Relaxed structures from a DFT study of the gas-phase oxidative addition RhCl(PF3) + H2 → RhH2Cl(PF3)

They can include metastable forms and fragments. Learned potentials proposed many of the starting structures.

A free molecule (1 Cl, 3 F, 2 H, 1 P and 1 Rh atoms, singlet), relaxed in ωB97X-D3(BJ):
8
pbc="F F F"
Rh 0.445 -0.411 0.975
Cl 1.207 -0.99 3.006
F 0.879 0.09 -2.136
P -0.195 -0.028 -1.017
F -1.151 -1.046 -1.701
F -0.986 1.276 -1.303
H -0.956 0.05 1.265
H 0.758 1.058 0.912

The reactants' complex (1 Cl, 3 F, 2 H, 1 P and 1 Rh atoms, triplet), relaxed in ωB97X-D3(BJ):
8
pbc="F F F"
Rh -0.695 -0.196 0.864
Cl -2.18 -0.188 2.619
F 1.43 0.411 -1.566
P 0.747 -0.715 -0.723
F 0.261 -1.616 -1.899
F 2.028 -1.511 -0.329
H -1.051 1.932 0.81
H -0.54 1.883 0.223
